Relaxed point defects in W2Be3Si (Cmcm)

Each is one defect in a periodic cell, named by the atoms that it adds and removes. Nearby atoms may have rearranged, and its site needn't be the most stable one. Unless it was free, the lattice is the bulk crystal's, which may come from another functional.

One interstitial H atom (Be18HSi6W12), relaxed in r2SCAN with the lattice free:
37
Lattice="6.7658 -3.9804 0.0005 6.7658 3.9804 0.0005 -9.0206 0 7.3497" pbc="T T T"
W 2.227 -1.317 0.441
W 6.735 -1.32 0.443
W 4.481 2.701 0.406
Be 5.595 -3.337 1.826
Si 4.481 -1.378 1.827
Si 8.972 -1.362 1.827
Be 3.246 0.573 1.827
Be 5.715 0.573 1.827
Be 10.132 0.643 1.828
Be 1.099 0.656 1.827
Be 7.863 0.656 1.827
H 4.481 1.547 1.827
Si 6.755 2.619 1.828
W 2.227 -1.32 3.211
W 6.735 -1.317 3.213
W 4.48 2.701 3.248
Be -0.025 0.01 3.666
Be 4.482 -0.012 3.677
Be 8.986 0.011 3.666
W -0.023 -2.649 4.116
W -2.286 1.32 4.124
W 2.221 1.333 4.11
Si -2.285 -2.595 5.499
Si 2.226 -2.595 5.505
Be -3.395 -0.63 5.507
Be -1.176 -0.629 5.508
Be 1.117 -0.629 5.496
Be 3.337 -0.63 5.497
Be 5.628 -0.631 5.503
Si -0.029 1.385 5.502
Be 1.079 3.35 5.501
W -0.036 -2.649 6.887
W -2.28 1.333 6.893
W 2.227 1.32 6.88
Be -4.54 -0.012 7.326
Be -0.034 0.01 7.337
Be 4.487 0.011 7.339
